Relaxed crystal structures

K3Pb2F11 (I4/m), relaxed in r2SCAN:
{"group": "I4/m", "cell": {"a": 5.83, "c": 17.428}, "sites": [["K", "2b", 0, 0, 0.5], ["K", "4d", 0, 0.5, 0.25], ["Pb", "4e", 0, 0, 0.1219], ["F", "2a", 0, 0, 0], ["F", "4e", 0, 0, 0.2416], ["F", "16i", 0.2913, 0.1976, 0.1218]]}

RbPb2F5 (I4/mcm), relaxed in r2SCAN:
{"group": "I4/mcm", "cell": {"a": 7.059, "c": 12.236}, "sites": [["Rb", "4a", 0, 0, 0.25], ["Pb", "8h", 0.1657, 0.6657, 0], ["F", "4c", 0, 0, 0], ["F", "16l", 0.1631, 0.6631, 0.3773]]}
